Relaxed crystal structures

Li3Co2Ga3 (P-62m), relaxed in r2SCAN:
{"group": "P-62m", "cell": {"a": 6.939, "c": 2.599}, "sites": [["Li", "3f", 0.2377, 0, 0], ["Co", "2c", "1/3", "2/3", 0], ["Ga", "3g", 0.5882, 0, 0.5]]}
